Relaxed surfaces of Te3Sb3As (R3m)

Miller indices refer to the conventional cell with roughly a = 4.2 Å, c = 41.9 Å. A slab's termination, or an adsorbate's site, needn't be the most stable one. Unless it was free, the lattice is the bulk crystal's, which may come from another functional.

A (0001) slab (1 As, 3 Sb and 3 Te atoms), relaxed in r2SCAN+rVV10 with the first 3 atoms held:
7
Lattice="4.2252 0 0 -2.1126 3.6592 0 0 0 25.6168" pbc="T T F"
Te 2.113 1.22 10.889
Sb 0 0 12.868
Te 0 2.439 14.61
Te 0 0 7.169
Sb 0 2.439 8.878
Sb 2.113 1.22 17.194
As 0 0 18.532

A (1 0 -1 10) slab (4 As, 12 Sb and 12 Te atoms), relaxed in r2SCAN+rVV10 with the first 10 atoms held:
28
Lattice="4.2252 0 0 0 18.3664 0 0 0 24.5697" pbc="T T F"
Te 0 4.398 10.645
Sb 2.113 2.285 10.89
Te 0 18.362 11.292
Sb 2.113 16.032 11.731
Te 0 13.939 11.958
Sb 0 9.531 12.611
As 2.113 11.339 12.637
Te 2.113 6.828 13.38
Sb 0 4.715 13.626
Te 2.113 2.426 14.028
As 2.113 6.523 7.534
Sb 0 4.782 7.685
Te 2.113 1.804 8.004
Sb 0 18.023 8.36
Te 2.113 15.826 8.77
Sb 0 13.311 8.932
Te 2.113 11.413 9.031
As 0 9.021 9.966
Sb 2.113 7.267 10.083
Sb 0 18.314 14.616
As 0 13.789 14.788
Te 2.113 16.302 14.895
Sb 2.113 12.096 15.162
Sb 2.113 7.531 16.202
Te 0 9.494 16.185
Te 0 4.973 16.567
Sb 2.113 2.782 17.018
Te 0 0.644 17.362

A (10-14) slab (8 As, 24 Sb and 24 Te atoms), relaxed in r2SCAN+rVV10 with the first 22 atoms held:
56
Lattice="8.4505 0 0 0 14.5725 0 0 0 28.072" pbc="T T F"
Sb 2.113 4.661 11.456
Sb 6.338 4.661 11.456
As 0 6.328 12.158
As 4.225 6.328 12.158
Te 2.113 8.993 12.506
Te 6.338 8.993 12.506
Sb 0 11.018 13.081
Sb 4.225 11.018 13.081
Te 2.113 13.342 13.549
Te 6.338 13.342 13.549
Sb 0 1.043 14.036
Sb 4.225 1.043 14.036
Te 2.113 3.093 14.602
Te 6.338 3.093 14.602
Sb 0 5.886 14.904
Sb 4.225 5.886 14.904
As 2.113 7.553 15.606
As 6.338 7.553 15.606
Te 0 10.218 15.954
Te 4.225 10.218 15.954
Sb 2.113 12.243 16.529
Sb 6.338 12.243 16.529
Sb 0 13.263 7.205
Te 2.192 0.361 7.666
Te 6.259 0.361 7.666
Sb 4.225 3.336 8.323
Sb 0 3.21 8.356
As 2.091 4.952 8.825
As 6.359 4.952 8.825
Te 0 7.666 8.945
Te 4.225 7.633 8.975
Sb 2.127 9.456 9.625
Sb 6.324 9.456 9.625
Te 0 12.144 9.92
Te 4.225 12.095 10.173
Sb 2.161 14.291 10.456
Sb 6.29 14.291 10.456
Te 4.225 1.914 10.937
Te 0 1.924 10.987
Te 0 0.019 17.061
Te 4.225 14.552 17.09
Sb 2.021 2.435 17.566
Sb 6.43 2.435 17.566
Te 4.225 4.376 18.137
Te 0 4.391 18.161
Sb 2.094 7.323 18.255
Sb 6.356 7.323 18.255
As 0 9.038 18.584
As 4.225 8.96 18.586
Te 2.15 11.646 19.485
Te 6.3 11.646 19.485
Sb 0 13.46 19.854
Sb 4.225 13.85 19.938
Te 2.096 1.499 20.55
Te 6.355 1.499 20.55
Sb 4.225 3.28 20.842

A (1 1 -2 12) slab (6 As, 18 Sb and 18 Te atoms), relaxed in r2SCAN+rVV10 with the first 16 atoms held:
42
Lattice="7.3183 0 0 2.4394 16.1234 0 0 0 24.7716" pbc="T T F"
Sb 3.659 2.207 10.435
Sb 4.879 6.731 10.738
Sb 6.099 11.478 11.179
Te 7.318 15.762 11.335
Te 6.099 3.939 11.501
Te 7.318 8.215 11.652
As 8.538 12.615 11.879
Sb 7.318 1.1 12.234
Sb 1.22 5.624 12.538
Sb 2.439 10.371 12.978
Te 3.659 14.655 13.134
Te 2.439 2.832 13.3
Te 3.659 7.108 13.451
As 4.879 11.508 13.678
Sb 6.099 16.116 14.033
Sb 4.879 4.517 14.337
Sb 4.884 9.261 7.441
Te 4.777 2.061 7.827
Te 5.94 6.658 7.792
Sb 6.225 13.421 7.862
Te 7.287 10.658 7.963
As 8.437 14.649 8.521
Sb 7.122 3.281 8.716
Sb 8.46 7.834 9.02
Te 1.228 0.881 9.394
Sb 2.452 12.575 9.462
Te 2.398 5.208 9.762
Te 3.651 9.364 10.028
As 4.866 13.67 10.202
Sb 6.1 9.337 14.689
Te 7.311 13.531 14.759
Te 6.151 1.572 14.995
Te 7.331 5.86 15.367
As 8.501 10.461 15.366
Sb 2.514 15.047 15.747
Sb 1.444 3.463 16.064
Sb 2.545 8.394 16.353
Te 3.662 12.24 16.842
Te 2.584 0.087 17.028
Te 3.774 4.731 16.96
As 4.733 9.758 16.997
Sb 6.076 13.633 17.367

A (2 0 -2 11) slab (7 As, 21 Sb and 21 Te atoms), relaxed in r2SCAN+rVV10 with the first 19 atoms held:
49
Lattice="4.2252 0 0 -2.1126 30.5651 0 0 0 25.584" pbc="T T F"
Sb 0 3.915 10.655
Te 2.113 6.016 10.986
Sb 0 8.825 10.971
As 2.113 10.561 11.481
Te 0 13.248 11.526
Sb 2.113 15.324 11.868
Te 0 17.687 12.072
Sb 2.113 20 12.299
Te 0 22.101 12.63
Sb 2.113 24.911 12.615
As 0 26.646 13.125
Te 2.113 29.333 13.169
Sb 2.113 0.845 13.512
Te 0 3.208 13.716
Sb 2.113 5.521 13.943
Te 0 7.622 14.274
Sb 2.113 10.432 14.259
As 0 12.167 14.769
Te 2.113 14.854 14.813
Te 2.113 30.429 7.044
Sb 2.113 2.054 7.42
Te 0 4.282 7.77
Te 2.113 11.434 8.137
Sb 2.113 7.005 8.15
As 0 8.771 8.349
Sb 0 13.302 8.615
Te 2.113 15.961 9.014
Sb 0 18.141 9.032
Te 2.113 20.288 9.483
Te 0 27.549 9.486
Sb 0 23.156 9.737
Sb 2.113 29.478 9.695
As 2.113 24.868 9.989
Te 2.113 1.645 10.273
Sb 0 17.034 15.072
Te 2.113 19.233 15.575
Sb 0 26.735 15.73
As 2.113 28.507 15.712
Sb 0 21.888 15.767
Te 2.113 23.772 16.096
Te 2.113 0.648 16.375
Sb 0 2.777 16.709
Te 2.113 4.99 16.864
Sb 0 7.537 17.172
Sb 0 12.26 17.402
As 2.113 14.025 17.42
Te 2.113 9.435 17.667
Te 0 16.738 18.397
Sb 2.113 18.658 18.424

A (2 1 -3 13) slab (9 As, 27 Sb and 27 Te atoms), relaxed in r2SCAN+rVV10 with the first 23 atoms held:
63
Lattice="11.1789 0 0 -2.3955 14.9823 0 0 0 25.7187" pbc="T T F"
Te 1.597 2.668 10.943
Te 4.791 9.513 10.973
Sb 10.38 0.886 11.217
As 2.395 7.134 11.509
Sb 0 5.725 11.62
Te 5.589 13.871 11.586
Sb 3.194 11.823 11.977
Te 8.783 3.221 12.21
Te 0.798 10.066 12.241
Sb 6.388 1.44 12.485
As 9.582 7.687 12.776
Sb 7.186 6.279 12.888
Te 1.597 14.424 12.854
Sb -0.798 12.376 13.245
Te 4.791 3.774 13.478
Te 7.985 10.619 13.508
Sb 2.395 1.993 13.752
As 5.589 8.24 14.044
Te -2.395 14.977 14.121
Sb 3.194 6.832 14.155
Sb 6.388 12.929 14.512
Te 0.798 4.328 14.745
Te 3.992 11.172 14.776
Te 2.618 0.96 7.17
Sb -2.114 14.37 7.452
Te 6.479 12.049 7.753
As 2.958 5.763 8.058
Sb 0.857 4.167 8.165
Te 1.535 8.201 8.32
Sb 3.847 9.948 8.259
Te 9.598 1.326 8.357
Sb 4.894 14.268 8.628
Te 2.471 12.337 8.757
As -0.868 5.996 9.163
Te 8.691 8.919 9.497
Sb -0.093 10.407 9.51
Sb 8.073 4.493 9.575
Te 5.701 2.031 9.709
Sb 3.275 0.48 9.876
Te -1.557 13.352 10.121
As 6.436 6.53 10.325
Sb 7.21 11.223 10.362
Sb 3.982 5.215 10.465
As 1.611 8.774 15.145
Sb 9.53 2.559 15.333
Sb -0.854 7.481 15.336
Te 7.147 0.545 15.591
Sb 2.31 13.376 15.836
As 8.646 9.552 15.944
Te -0.106 11.828 16.013
Sb 5.68 3.449 16.21
Te 8.088 4.929 16.21
Sb 6.446 8.03 16.522
Te 3.129 1.493 16.87
Sb -1.729 14.507 17.108
Sb 1.712 3.855 17.434
Te 4.035 5.657 17.389
As 4.738 9.869 17.435
Te 7.156 12.542 17.374
Sb 2.621 8.342 17.601
Te 10.307 1.803 17.962
Sb 5.308 14.499 18.283
Te 2.966 12.958 18.551

A (20-25) slab (6 As, 18 Sb and 18 Te atoms), relaxed in r2SCAN+rVV10 with the first 16 atoms held:
42
Lattice="4.2252 0 0 -2.1126 28.1319 0 0 0 24.7851" pbc="T T F"
Te 0 18.619 10.501
Te 2.113 0.788 10.712
Te 2.113 11.062 10.93
Sb 2.113 21.354 11.143
Sb 0 2.984 11.474
Sb 0 13.001 11.748
As 0 22.922 12.044
Te 2.113 4.95 12.287
Te 2.113 15.251 12.498
Te 2.113 25.524 12.716
Sb 0 7.685 12.929
Sb 0 17.446 13.26
Sb 0 27.463 13.534
As 2.113 9.253 13.83
Te 2.113 19.412 14.073
Te 0 1.581 14.284
Te 2.113 27.987 7.104
Te 0 10.079 7.252
Sb 2.113 1.864 7.928
Sb 2.113 11.778 8.113
Sb 0 20.231 8.064
As 2.113 21.927 8.559
Te 0 24.65 8.701
Te 0 3.962 8.814
Te 0 14.35 9.173
Sb 2.113 26.441 9.462
Sb 2.113 6.633 9.699
Sb 2.113 16.496 9.697
As 0 8.243 10.358
Sb 0 22.397 14.626
Te 0 11.883 14.746
As 2.113 24.138 15.035
Sb 2.113 4.023 15.226
Sb 2.113 13.987 15.372
Te 0 16.183 15.873
Te 0 5.8 15.97
Sb 2.113 8.731 16.41
Te 0 26.81 16.681
As 0 10.414 16.949
Sb 2.113 18.672 16.896
Sb 0 0.572 17.048
Te 0 20.377 17.771

A (2 0 -2 11) slab (7 As, 21 Sb and 21 Te atoms), relaxed in r2SCAN+rVV10 with the first 19 atoms held:
49
Lattice="4.2252 0 0 -2.1126 30.5651 0 0 0 25.7425" pbc="T T F"
Sb 0 24.985 10.771
Te 2.113 27.348 10.974
Sb 0 29.661 11.201
Te 0 1.197 11.532
Sb 2.113 4.007 11.517
As 0 5.742 12.027
Te 2.113 8.429 12.072
Sb 0 10.506 12.415
Te 2.113 12.868 12.618
Sb 0 15.181 12.845
Te 2.113 17.283 13.176
Sb 0 20.092 13.161
As 2.113 21.827 13.671
Te 0 24.515 13.716
Sb 2.113 26.591 14.058
Te 0 28.954 14.262
Sb 0 0.702 14.489
Te 2.113 2.803 14.82
Sb 0 5.613 14.805
Te 0 21.051 7.129
Sb 2.113 22.924 7.546
Te 0 25.564 7.862
Sb 2.113 27.771 8.002
Te 0 29.936 8.299
Te 0 6.652 8.648
Sb 0 2.197 8.663
As 2.113 3.944 8.884
Sb 2.113 8.515 9.158
Te 0 11.155 9.606
Sb 2.113 13.401 9.64
Te 0 15.544 9.896
Sb 2.113 18.312 10.232
As 0 20.027 10.511
Te 2.113 22.866 10.467
As 2.113 7.344 15.116
Te 0 10.172 15.563
Sb 2.113 12.38 15.742
Te 0 14.596 15.837
Sb 2.113 17.081 16.203
Sb 2.113 21.914 16.305
As 0 23.661 16.371
Te 0 19.004 16.511
Te 2.113 26.345 16.949
Sb 0 28.474 17.236
Te 0 0.148 17.395
Sb 2.113 2.696 17.726
Sb 2.113 7.415 17.784
As 0 9.149 18.014
Te 0 4.603 18.193

A (0001) slab (1 As, 3 Sb and 3 Te atoms), relaxed in r2SCAN+rVV10 with the first 3 atoms held:
7
Lattice="4.2252 0 0 -2.1126 3.6592 0 0 0 25.4804" pbc="T T F"
Te 2.113 1.22 10.87
Sb 0 0 12.586
Te 0 2.439 14.619
Sb 0 0 7.081
As 0 2.439 8.442
Sb 2.113 1.22 16.618
Te 0 0 18.335

A (12-35) slab (8 As, 24 Sb and 24 Te atoms), relaxed in r2SCAN+rVV10 with the first 24 atoms held:
56
Lattice="11.1789 0 0 -0.7985 13.9236 0 0 0 26.883" pbc="T T F"
Te 0 8.771 11.232
Te 8.783 12.544 11.398
Te 7.186 2.367 11.559
As 4.791 6.256 11.745
Sb 2.395 10.386 11.971
Sb 0.798 0.496 12.18
Sb 9.582 4.787 12.433
Te 7.186 8.542 12.596
Te 4.791 12.316 12.762
Te 3.194 2.138 12.923
As 0.798 6.027 13.109
Sb 9.582 10.157 13.334
Sb 7.985 0.267 13.544
Sb 5.589 4.558 13.797
Te 3.194 8.313 13.96
Te 0.798 12.087 14.126
Te 10.38 1.909 14.287
As 7.985 5.799 14.473
Sb 5.589 9.928 14.698
Sb 3.992 0.038 14.908
Sb 1.597 4.329 15.161
Te 10.38 8.084 15.324
Te 7.985 11.858 15.49
Te 6.388 1.68 15.651
Te 0.631 9.467 7.053
Sb 2.901 10.95 7.9
Te 7.844 9.247 8.368
Te 5.642 12.929 8.628
Sb 10.423 5.196 8.749
Sb 10.234 10.534 9.092
As 1.406 6.564 9.275
Sb 8.832 1.16 9.575
Te 3.949 9.034 9.745
Te 1.575 12.682 9.754
Sb 6.416 4.924 9.998
Te 0.042 2.668 10.055
Sb 6.387 10.669 10.359
As 8.66 6.324 10.493
Sb 4.831 0.305 10.561
Sb 2.375 5.019 11.174
As 3.988 5.578 15.702
Sb 1.524 10.105 16.293
Sb 8.967 4.293 16.417
Sb 10.35 13.65 16.539
As -0.023 5.771 16.844
Te 6.337 7.804 16.838
Te 2.424 1.402 17.137
Te 4.007 11.719 17.106
Sb 8.721 9.303 17.302
Sb 5.073 3.973 17.535
Sb 6.537 13.831 17.821
As 7.152 5.49 18.048
Te -0.049 11.447 18.264
Te 9.723 1.187 18.544
Sb 2.68 13.416 18.977
Te 5.75 0.992 19.844

A (12-35) slab (12 As, 36 Sb and 36 Te atoms), relaxed in r2SCAN+rVV10 with the first 24 atoms held:
84
Lattice="11.1789 0 0 -0.7985 13.9236 0 0 0 32.3388" pbc="T T F"
Te 3.194 8.313 13.96
Te 0.798 12.087 14.126
Te 10.38 1.909 14.287
As 7.985 5.799 14.473
Sb 5.589 9.928 14.698
Sb 3.992 0.038 14.908
Sb 1.597 4.329 15.161
Te 10.38 8.084 15.324
Te 7.985 11.858 15.49
Te 6.388 1.68 15.651
As 3.992 5.57 15.837
Sb 1.597 9.699 16.062
Sb 10.38 13.733 16.272
Sb 8.783 4.1 16.525
Te 6.388 7.855 16.688
Te 3.992 11.629 16.854
Te 2.395 1.451 17.015
As 0 5.341 17.201
Sb 8.783 9.47 17.426
Sb 6.388 13.504 17.636
Sb 4.791 3.871 17.889
Te 2.395 7.626 18.052
Te 0 11.4 18.218
Te 9.582 1.222 18.379
Te 0.596 9.398 7.054
Sb 2.904 10.873 7.876
Te 7.807 9.202 8.313
Te 5.561 12.936 8.429
Sb 10.376 5.226 8.8
Sb 10.226 10.331 9.143
As 1.422 6.545 9.359
Sb 8.797 1.306 9.498
Te 1.534 12.587 9.693
Te 4.003 9.017 9.764
Sb 6.464 5.009 9.985
Te 0.069 2.72 10.072
Sb 6.386 10.785 10.247
Sb 4.747 0.257 10.427
As 8.733 6.26 10.681
Te 8.706 12.953 11.085
Te 0.077 8.445 11.153
Sb 2.392 4.923 11.256
Te 7.063 2.441 11.477
As 4.868 6.093 11.865
Sb 2.324 10.322 11.932
Sb 0.873 0.626 12.281
Sb 9.604 4.624 12.619
Te 7.132 8.6 12.561
Te 4.717 12.406 12.601
Te 3.245 2.079 12.896
As 0.792 5.973 13.21
Sb 9.537 9.994 13.261
Sb 8.004 0.245 13.505
Sb 5.609 4.48 13.928
As 7.173 5.196 18.438
Sb 4.757 9.261 18.805
Sb 2.482 13.455 19.032
Sb 0.811 3.686 19.148
Te 9.537 7.478 19.443
As 3.168 5.031 19.724
Te 5.651 0.943 19.794
Te 7.257 11.071 19.763
Sb 0.723 8.923 20.036
Sb 9.605 13.072 20.425
Sb 7.902 3.601 20.522
Te 5.718 7.139 20.836
As 10.378 4.758 21.064
Te 1.533 1.07 21.201
Te 3.253 10.54 21.291
Sb 4.076 3.457 21.717
Sb 7.998 9.217 21.875
Sb 5.563 12.619 22.134
Te 1.517 6.851 22.232
As 6.311 4.822 22.322
Te 8.755 0.502 22.589
Te 10.435 10.899 22.62
Sb 3.958 8.258 22.829
Sb 0.19 3.182 23.006
Sb 1.746 13.134 23.254
As 2.39 4.603 23.489
Te 6.419 10.509 23.921
Te 4.971 0.322 24.071
Sb 9.065 12.573 24.464
Te 0.971 0.17 25.312

A (1 0 -1 10) slab (4 As, 12 Sb and 12 Te atoms), relaxed in r2SCAN+rVV10 with the first 11 atoms held:
28
Lattice="4.2252 0 0 0 18.3664 0 0 0 24.4791" pbc="T T F"
Sb 0 13.361 10.121
Te 2.113 11.072 10.523
Sb 0 8.742 10.962
Te 2.113 6.649 11.189
Sb 2.113 2.24 11.842
As 0 4.049 11.868
Te 0 17.904 12.611
Sb 2.113 15.791 12.857
Te 0 13.502 13.259
Sb 2.113 11.172 13.698
Te 0 9.079 13.925
Te 0 12.903 7.292
Sb 2.113 10.765 7.529
Te 0 8.585 8.034
Te 0 4.04 8.339
Sb 2.113 5.976 8.344
As 2.113 1.518 9.301
Sb 0 18.174 9.504
Te 2.113 15.448 9.837
As 2.113 6.293 14.364
Sb 0 4.54 14.512
Te 2.113 2.046 15.462
Sb 0 0.097 15.59
Te 2.113 16.048 15.885
Sb 0 13.825 16.236
Te 2.113 11.703 16.567
As 0 8.784 16.657
Sb 2.113 7.052 16.913

A (10-14) slab (4 As, 12 Sb and 12 Te atoms), relaxed in r2SCAN+rVV10 with the first 10 atoms held:
28
Lattice="4.2252 0 0 0 14.5725 0 0 0 27.7244" pbc="T T F"
Te 2.113 13.342 11.631
Sb 0 1.043 12.118
Te 2.113 3.093 12.684
Sb 0 5.886 12.986
As 2.113 7.553 13.688
Te 0 10.218 14.036
Sb 2.113 12.243 14.611
Te 0 14.567 15.079
Sb 2.113 2.268 15.566
Te 0 4.318 16.132
Te 0 7.48 6.983
Sb 2.113 9.289 7.611
Te 0 11.954 8.167
Sb 2.113 14.148 8.722
Te 0 1.664 9.235
Sb 2.113 4.43 9.933
As 0 6.153 10.357
Te 2.113 8.909 10.492
Sb 0 10.987 10.912
Sb 2.113 7.088 16.359
As 0 8.8 16.835
Te 2.113 11.584 17.584
Sb 0 13.772 18.1
Te 2.113 1.356 18.414
Sb 0 3.916 19.012
Sb 0 8.568 19.52
Te 2.113 5.743 19.697
As 2.113 10.233 19.93
